Relaxed crystal structures

Na2MgGeO4 (I-4), relaxed in HSE06:
{"group": "I-4", "cell": {"a": 5.116, "c": 8.129}, "sites": [["Na", "2a", 0, 0, 0], ["Na", "2c", 0, 0.5, 0.25], ["Mg", "2b", 0, 0, 0.5], ["Ge", "2d", 0, 0.5, 0.75], ["O", "8g", 0.1719, 0.2711, 0.6301]]}
